Relaxed structures: amorphous Zn80Ge20 oxide

A learned potential made each cell by melting and quenching, and DFT then relaxed it at 0 K.

A cell of the glass, with its volume free (Ge9O54Zn36), relaxed in r2SCAN+rVV10:
99
Lattice="10.8056 0 0 0 10.8056 0 0 0 10.8056" pbc="T T T"
Zn 7.503 5.042 0.421
O 2.101 0.638 0.525
O 5.601 1.511 0.578
Zn 0.475 1.784 0.624
Zn 8.388 8.56 0.619
O 2.273 8.164 0.689
O 9.337 1.435 0.778
Zn 4.318 5.156 1.13
O 0.205 6.205 1.177
O 4.828 9.931 1.221
O 7.897 6.764 1.334
Zn 7.526 1.898 1.415
Ge 1.491 5.038 1.372
Zn 3.641 0.927 1.547
O 9.905 9.186 1.567
Zn 3.855 8.228 1.719
O 1.018 3.4 1.768
O 5.126 6.773 1.802
Zn 0.609 8.11 1.752
O 7.397 3.759 1.938
Zn 9.475 0.051 2.396
O 2.849 5.201 2.542
Ge 6.682 6.947 2.579
Zn 6.152 10.177 2.701
O 7.598 0.615 2.868
O 0.12 1.119 3.071
O 3.901 1.861 3.145
Zn 2.815 3.348 3.127
Zn 10.711 2.952 3.379
O 6.77 8.454 3.428
Ge 7.763 4.146 3.599
O 3.718 8.558 3.632
O 9.502 4.322 3.882
O 6.922 5.712 3.877
O 0.837 8.228 3.928
O 5.387 10.678 4.511
Zn 6.897 1.118 4.639
O 1.57 3.116 4.605
Ge 2.371 8.78 4.658
Zn 3.809 0.954 4.841
O 7.239 3.069 4.844
O 9.183 7.012 4.846
Zn 0.446 0.619 4.858
Zn 5.351 8.858 4.926
O 9.59 10 4.856
Ge 10.196 8.4 5.062
O 2.203 10.483 5.217
Zn 9.899 5.314 5.554
Zn 7.337 6.875 5.581
O 1.006 5.625 5.843
Ge 1.897 4.122 5.98
O 5.591 7.417 6.021
O 3.67 4.579 6.056
O 2.668 8.005 6.233
O 10.419 1.444 6.349
Zn 8.733 2.508 6.264
O 7.603 0.959 6.393
O 4.512 1.848 6.507
Zn 4.063 6.617 6.712
O 0.04 8.456 6.735
Zn 9.149 10.61 6.765
O 9.342 4.14 7.026
Ge 4.624 3.494 7.149
Zn 1.975 9.501 7.311
O 8.064 6.603 7.374
Zn 1.015 6.831 7.391
O 1.693 3.263 7.452
O 5.936 4.557 7.599
O 7.645 9.404 7.636
Zn 6.643 0.347 7.91
Zn 0.568 1.487 8.078
Zn 7.792 4.779 8.055
O 2.093 0.246 8.346
Zn 3.731 1.11 8.295
O 3.462 6.184 8.471
Ge 7.599 7.886 8.489
O 9.938 0.076 8.644
Zn 10.347 4.029 8.73
O 4.07 3.007 8.825
Zn 10.374 9.064 8.806
O 0.603 5.778 8.948
O 1.42 8.53 9.014
O 5.053 10.641 9.047
O 7.227 1.858 9.08
Zn 2.219 3.878 9.248
Zn 5.225 5.901 9.167
O 6.276 7.451 9.504
O 9.069 7.899 9.626
O 0.585 2.728 9.675
O 8.732 4.797 9.788
Zn 2.244 6.901 9.847
Zn 8.698 0.851 9.882
Zn 5.83 2.869 9.901
Zn 9.995 6.245 10.24
Zn 1.988 9.915 10.274
O 5.652 4.647 10.649
Ge 5.755 10.67 10.661
O 2.605 5.047 10.776
O 7.402 10.114 10.75

A cell of the glass, with its volume free (Ge9O54Zn36), relaxed in r2SCAN+rVV10:
99
Lattice="10.6711 0 0 0 10.6711 0 0 0 10.6711" pbc="T T T"
O 0.405 8.195 0.046
Zn 6.567 0.55 0.291
Zn 1.077 9.975 0.291
Zn 9.168 8.741 0.448
O 4.36 7.595 0.543
O 4.791 4.728 0.582
O 2.709 2.874 0.685
Zn 0.295 6.252 0.659
Ge 3.546 6.049 0.755
Zn 7.307 6.05 0.828
Ge 4.404 2.975 0.896
Zn 9.233 3.936 1.039
O 0.43 4.291 1.102
O 9.722 1.975 1.399
O 8.11 10.324 1.397
O 7.797 7.788 1.524
O 1.613 0.556 1.684
Zn 1.132 2.542 1.868
O 5.64 10.306 1.942
Zn 4.21 8.943 1.971
O 7.831 4.738 2.152
Ge 7.013 9.119 2.412
O 5.015 2.61 2.524
O 3.037 6.026 2.462
O 10.426 6.803 2.47
O 2.438 8.834 2.625
Zn 9.055 0.61 2.898
Zn 1.556 7.12 3.141
O 10.483 9.832 3.125
Ge 1.516 10.258 3.148
Zn 6.484 3.907 3.245
O 5.626 8.069 3.17
Zn 9.174 5.61 3.311
Zn 5.842 1.012 3.442
O 1.928 2.783 3.582
O 7.574 2.059 3.66
Zn 4.525 6.51 3.733
Zn 9.684 8.224 3.791
Zn 3.624 3.485 3.857
O 7.92 9.562 3.904
O 5.011 4.766 4.186
O 9.969 1.593 4.502
O 9.786 4.208 4.569
Zn 0.978 3.81 4.742
O 1.959 10.594 4.829
O 5.07 0.107 4.889
Ge 8.572 2.931 4.915
O 8.892 6.802 4.886
O 0.8 7.558 4.925
Zn 5.16 8.916 4.946
O 7.25 4.122 5.252
O 3.844 7.49 5.299
Zn 3.493 0.93 5.679
O 3.768 2.844 5.768
Zn 7.797 9.386 5.835
Zn 7.405 6.128 5.865
Zn 0.952 9.256 5.88
Ge 10.081 0.981 6.146
Zn 5.461 3.832 6.071
O 1.509 5.085 6.089
Zn 10.347 6.126 6.052
O 6.52 7.902 6.137
Zn 2.253 6.914 6.164
O 9.793 9.94 6.323
O 8.875 2.244 6.63
O 0.941 1.374 6.938
Zn 2.914 4.131 7.02
Zn 4.888 7.078 6.979
O 7.334 0.017 7.253
O 4.533 5.246 7.342
O 1.642 8.354 7.48
O 3.933 0.457 7.576
O 7.718 5.37 7.625
Zn 5.588 10.091 7.84
O 5.91 3.026 7.899
Zn 7.449 1.928 7.956
O 10.24 6.211 7.975
O 4.544 8.444 8.261
Zn 2.956 9.52 8.278
Ge 1.434 1.575 8.621
Zn 4.438 2 8.632
O 2.566 2.952 8.6
Zn 6.013 4.849 8.632
Zn 8.218 9.794 8.744
Zn 0.346 7.805 8.801
Ge 8.62 6.259 8.852
O 8.832 8.033 9.134
O 1.956 0.113 9.409
O 0.131 2.373 9.528
O 6.66 6.33 9.722
O 6.455 9.784 9.678
Zn 5.677 8.015 9.825
O 7.93 1.897 9.87
O 9.83 10.464 9.876
Zn 1.613 4.013 10.197
O 2.203 5.879 10.31
Ge 9.517 1.428 10.404
O 9.113 5.568 10.435
O 5.181 1.886 10.455

A cell of the glass, with its volume free (Ge9O54Zn36), relaxed in r2SCAN+rVV10:
99
Lattice="10.6632 0 0 0 10.6632 0 0 0 10.6632" pbc="T T T"
O 10.039 2.648 0.319
O 2.348 4.219 0.343
O 4.918 3.209 0.478
Zn 2.636 10.276 0.544
O 6.361 8.442 0.832
Zn 9.199 4.39 0.887
O 7.334 5.167 0.871
Ge 3.281 2.824 0.974
O 0.737 10.343 1.018
O 4.266 6.16 1.11
Zn 8.328 8.702 1.192
Zn 10.146 1.092 1.447
Ge 6.945 0.797 1.533
O 8.478 10.603 1.505
Zn 6.13 3.879 1.817
Zn 6.442 6.64 1.863
O 0.675 7.288 1.908
O 3.055 8.932 1.937
O 7.407 2.405 2.1
Zn 4.97 9.053 2.129
Zn 2.789 6.982 2.24
O 5.585 0.212 2.523
O 8.428 7.337 2.537
O 9.914 4.876 2.614
O 3.128 2.608 2.697
Zn 1.322 9.463 2.745
Ge 9.994 6.647 2.875
O 5.404 7.585 3.31
O 10.331 1.442 3.377
O 5.718 4.736 3.434
Zn 4.162 1.085 3.571
Zn 8.44 2.246 3.717
O 2.488 5.956 3.803
O 2.421 0.29 3.943
Zn 1.542 2.072 3.893
O 10.492 9.209 3.913
Zn 4.01 4.961 4.274
O 8.179 0.395 4.408
Ge 9.896 0.04 4.543
Zn 10.272 4.407 4.524
Zn 7.069 4.714 4.742
O 10.279 6.484 4.651
Ge 5.787 7.399 4.981
O 5.292 1.374 5.139
O 8.556 3.574 5.059
Zn 1.581 6.78 5.234
O 0.903 3.249 5.254
O 7.332 6.584 5.255
Zn 6.626 0.006 5.447
O 3.651 3.509 5.632
Zn 2.023 10.211 5.654
O 4.676 6.313 5.829
Zn 8.934 7.45 5.774
O 5.924 8.92 5.877
O 0.21 0.508 5.95
O 1.729 8.399 6.228
Ge 4.951 2.588 6.347
O 6.219 3.848 6.47
O 9.079 9.336 6.593
Zn 2.13 3.935 6.671
Zn 0.187 2.175 6.843
Zn 7.92 2.994 6.983
O 1.353 5.643 6.958
O 7.388 1.017 7.074
O 2.925 0.118 7.308
Zn 0.168 8.516 7.323
Zn 5.409 5.395 7.405
O 9.607 6.961 7.565
Zn 5.802 8.154 7.698
O 9.643 3.356 7.755
Ge 8.288 10.376 7.8
Zn 2.676 6.554 7.919
O 3.922 8.001 7.942
O 4.662 2.15 8.012
Zn 10.29 5.211 7.954
O 1.546 2.834 8.226
Ge 2.933 9.38 8.361
O 6.697 6.5 8.452
O 7.166 9.239 8.633
Zn 2.922 1.577 8.65
O 4.055 5.146 8.804
Zn 8.339 7.497 8.929
O 1.247 9.144 8.868
O 9.414 0.409 8.964
O 7.335 3.305 9.096
Zn 8.97 2.309 9.408
Zn 5.769 2.315 9.565
Zn 7.015 5.082 9.681
O 3.893 9.929 9.764
Zn 0.787 3.576 9.88
O 2.144 6.725 9.885
O 10.235 5.189 9.982
Zn 5.793 9.62 10.083
Zn 10.493 9.82 10.068
O 9.478 8.153 10.332
Ge 3.399 5.595 10.385
O 6.397 0.764 10.526
O 2.688 1.521 10.642
Zn 0.344 6.882 10.624

A cell of the glass, with its volume free (Ge9O54Zn36), relaxed in r2SCAN+rVV10:
99
Lattice="10.7315 0 0 0 10.7315 0 0 0 10.7315" pbc="T T T"
Zn 10.416 1.665 0.136
O 1.828 3.942 0.255
Zn 3.351 7.657 0.31
Ge 4.678 0.155 0.402
Zn 5.455 5.75 0.443
O 8.972 6.142 0.416
O 10.009 8.61 0.352
O 4.518 1.976 0.555
Zn 2.526 2.19 0.806
O 3.346 9.782 0.842
O 1.595 6.704 0.935
Zn 6.295 8.477 0.922
O 6.412 4.253 0.975
Zn 8.301 4.461 1.232
Ge 9.164 7.5 1.507
Ge 1.949 5.076 1.58
O 4.774 7.412 1.662
O 7.613 1.581 1.851
Zn 5.17 3.25 1.994
O 10.438 1.103 2.136
O 7.767 8.288 2.21
O 5.319 10.581 2.171
O 3.583 4.592 2.256
Zn 1.153 7.865 2.573
O 2.438 1.736 2.743
Zn 3.69 9.518 2.764
Zn 9.191 2.283 2.926
O 0.947 4.412 2.868
O 10.122 7.131 2.922
O 1.593 9.689 2.911
Ge 1.099 0.617 3.047
Ge 6.54 0.805 3.022
O 8.756 4.183 3.1
Zn 4.234 6.326 3.153
O 5.663 2.26 3.614
O 2.424 6.865 3.591
Zn 2.416 3.474 3.755
Zn 10.226 5.31 3.811
Zn 7.998 8.716 4.165
O 7.179 10.538 4.284
O 3.85 9.375 4.647
O 4.963 5.581 4.734
O 0.919 0.763 4.84
Zn 7.835 3.687 4.832
O 9.281 2.316 4.923
Zn 2.555 7.852 5.129
O 7.831 5.583 5.342
O 6.476 7.996 5.269
Zn 4.824 2.358 5.362
O 3.173 3.494 5.432
Ge 6.269 6.311 5.608
Zn 2.644 10.662 5.628
O 10.684 5.489 5.72
O 9.166 8.306 5.773
Zn 5.367 9.549 5.782
Ge 10.367 1.445 5.982
O 6.578 3.066 6.2
O 1.766 9.091 6.38
O 3.874 1.078 6.471
Zn 3.955 4.895 6.512
Zn 9.104 6.48 6.538
O 9.523 0.14 6.769
O 2.604 6.373 6.784
Zn 10.668 9.139 6.934
Zn 8.093 9.461 6.877
Zn 2.459 2.421 7.025
O 0.578 2.339 7.117
Ge 0.937 5.844 7.114
O 6.505 10.448 7.115
Zn 6.912 1.506 7.213
O 5.741 5.703 7.248
O 4.746 8.461 7.567
Zn 2.866 8.263 7.737
Zn 6.948 4.19 7.867
O 0.033 7.18 7.887
O 3.676 3.547 8.137
O 8.552 5.281 8.213
O 0.946 4.746 8.484
Zn 5.151 6.937 8.678
Zn 5.488 9.863 8.672
O 8.337 8.693 8.765
O 6.621 2.494 8.938
O 0.22 9.695 8.899
Zn 4.644 2.219 9.107
Zn 9.964 4.25 9.201
O 4.045 0.354 9.354
Zn 2.709 4.64 9.4
Zn 8.144 6.785 9.389
O 2.385 8.385 9.545
Zn 0.603 7.701 9.73
Ge 9.403 9.732 9.707
Zn 2.079 10.308 9.808
O 3.946 6.012 9.933
O 6.431 7.138 10.145
O 8.903 0.56 10.186
O 1.419 1.21 10.392
O 6.143 10.063 10.502
Zn 7.57 1.996 10.593
O 9.243 3.239 10.641

A cell of the glass, with its volume free (Ge9O54Zn36), relaxed in r2SCAN+rVV10:
99
Lattice="10.658 0 0 0 10.658 0 0 0 10.658" pbc="T T T"
Zn 3.395 1.783 0.476
O 4.394 9.457 0.496
Zn 0.272 1.031 0.619
O 5.302 1.758 0.566
O 6.353 6.866 0.585
Zn 7.801 8.208 0.634
O 3.037 6.76 1.112
Zn 8.204 0.841 1.226
Zn 2.604 9.668 1.225
O 2.739 3.566 1.318
Zn 7.013 5.163 1.278
O 0.279 5.205 1.382
Zn 4.8 7.793 1.384
O 2.035 0.912 1.454
O 7.128 9.914 1.498
Zn 4.03 5.043 1.683
O 9.394 7.847 1.738
O 9.878 0.376 2.174
Zn 5.822 2.411 2.344
Ge 9.833 6.234 2.303
Zn 1.229 3.912 2.497
O 5.69 4.382 2.545
O 7.689 2.042 2.717
O 8.381 5.334 2.698
O 1.699 8.94 2.746
Zn 10.393 9.254 2.744
Zn 1.999 7.021 2.799
Zn 2.609 1.595 3.127
O 4.998 8.42 3.168
Zn 6.439 9.536 3.193
Zn 8.625 3.547 3.523
O 4.522 1.402 3.58
O 10.521 3.196 3.698
O 3.401 5.859 3.685
O 0.262 6.493 3.674
Zn 8.877 0.83 3.824
O 2.262 3.396 4.307
Zn 6.25 4.968 4.325
O 1.57 0.91 4.58
Zn 4.209 7.639 4.645
O 7.638 10.095 4.578
Zn 1.722 9.63 4.716
O 10.424 9.185 4.836
Ge 3.261 4.683 4.99
Ge 0.563 2.292 5.109
Ge 4.646 1.937 5.23
O 7.678 3.97 5.21
O 4.787 3.716 5.257
Zn 10.152 7.359 5.296
O 5.561 6.434 5.4
O 9.682 1.416 5.46
O 2.804 8.396 5.634
O 6.192 1.305 5.887
O 8.268 6.931 5.868
Ge 6.966 10.348 6.175
Zn 8.931 4.968 6.291
Zn 10.053 10.365 6.357
O 3.561 1.473 6.517
O 2.857 5.441 6.493
Ge 6.686 7.185 6.522
O 6.091 8.89 6.595
O 0.855 2.999 6.72
O 10.513 5.988 6.669
Zn 7.124 2.877 6.818
Zn 2.767 7.357 7.185
Zn 1.219 4.795 7.313
O 8.095 0.274 7.392
O 0.896 0.138 7.612
O 8.501 3.749 7.842
O 9.647 9.007 7.96
Ge 4.322 1.618 8.126
O 5.601 2.823 8.142
O 6.603 6.347 8.061
Zn 10.02 7.074 8.249
Zn 1.064 1.927 8.353
O 1.208 7.83 8.565
O 4.967 0.107 8.672
O 3.845 7.443 8.801
Ge 0.708 9.552 8.873
Zn 7.887 5.271 9.018
Ge 8.525 10.137 9.028
O 2.963 2.208 9.149
O 1.594 5.117 9.206
Zn 3.843 9.312 9.251
Zn 8.78 2.676 9.452
Zn 5.339 6.468 9.539
O 7.299 9.053 9.595
O 9.43 6.099 9.742
O 7.938 1.004 9.939
O 2.078 9.902 9.941
O 0.035 2.575 9.972
Zn 5.893 3.227 10.047
Zn 2.971 4.087 9.958
Zn 2.295 6.855 9.977
O 10.115 10.243 10.027
Zn 10.622 4.636 10.207
O 4.705 4.777 10.336
O 7.609 3.968 10.508
Zn 5.96 10.534 10.584

A cell of the glass, with its volume free (Ge9O54Zn36), relaxed in r2SCAN+rVV10:
99
Lattice="10.8151 0 0 0 10.8151 0 0 0 10.8151" pbc="T T T"
O 0.944 5.401 0.099
O 8.429 6.346 0.225
O 2.578 0.23 0.307
Ge 5.1 4.741 0.319
O 3.861 3.487 0.391
O 7.286 9.049 0.493
O 5.914 0.753 0.599
Zn 2.455 6.311 0.762
O 0.886 2.307 1.118
O 9.953 8.252 1.148
Ge 8.261 7.783 1.208
O 4.569 9.055 1.189
O 8.792 1.828 1.336
Ge 6.028 9.969 1.323
O 2.109 8.098 1.441
Zn 2.292 3.501 1.663
O 5.751 5.028 1.944
Zn 7.207 1.449 2.188
Zn 2.636 0.434 2.286
Zn 10.322 1.206 2.259
Zn 0.48 8.735 2.414
O 2.656 5.224 2.476
Zn 3.514 8.458 2.746
O 0.793 10.646 2.713
O 7.787 7.454 2.879
O 6.459 10.526 2.942
Zn 7.249 4.572 3.047
O 3.017 2.228 3.059
Zn 4.375 5.661 3.088
O 9.137 4.868 3.174
O 6.602 2.775 3.513
Zn 4.769 2.323 3.605
O 0.397 7.266 3.82
O 3.325 10.085 3.789
Zn 1.473 5.704 3.946
Zn 9.316 6.734 3.889
O 9.552 2.007 4.008
O 4.442 7.298 4.002
Ge 9.848 3.695 4.259
O 0.753 3.917 4.297
Zn 6.406 7.472 4.322
Zn 5.2 10.294 4.515
Zn 1.493 10.206 4.622
Zn 1.987 2.435 4.706
O 6.819 5.622 4.811
O 10.214 9.756 4.94
O 5.07 1.279 5.22
Zn 6.868 2.068 5.382
O 6.45 9.037 5.387
Zn 9.978 0.794 5.5
Zn 8.375 9.338 5.466
O 2.581 5.604 5.612
O 1.208 0.979 5.66
Zn 0.14 8.071 5.667
Zn 3.605 7.231 5.807
O 9.104 7.365 5.774
O 9.121 4.196 5.853
O 7.903 0.583 5.975
O 1.964 8.444 6.241
Ge 7.546 5.048 6.294
O 2.921 2.903 6.375
O 6.667 3.562 6.677
Zn 4.08 1.328 6.859
Ge 2.357 4.472 6.938
O 3.898 10.198 7.109
O 4.865 7.289 7.223
Zn 5.627 9.021 7.223
O 9.848 1.433 7.428
Zn 9.796 3.353 7.52
O 0.704 4.367 7.535
Zn 1.021 1.28 7.566
Ge 8.128 0.344 7.746
Zn 9.035 7.494 7.745
Ge 2.53 9.294 7.72
O 7.851 5.887 7.805
O 9.047 9.635 7.751
O 6.539 10.322 8.206
O 3.304 4.822 8.384
O 1.326 10.359 8.388
Zn 6.305 3.079 8.477
O 4.73 1.941 8.583
Zn 4.063 6.621 8.808
O 7.666 1.625 8.953
O 10.421 7.703 9.004
O 2.94 8.272 9.104
O 1.579 2.301 9.241
Zn 10.448 9.608 9.183
Zn 3.412 3.078 9.363
O 9.485 3.752 9.415
Zn 5.835 0.643 9.549
Zn 0.613 4.226 9.518
Zn 8.101 5.102 9.662
O 6.348 4.276 9.999
O 10.446 0.434 10.281
Zn 9.048 2.01 10.306
Ge 1.186 1.178 10.598
O 4.267 6.236 10.715
Zn 10.478 6.781 10.664
Zn 2.973 9.155 10.804
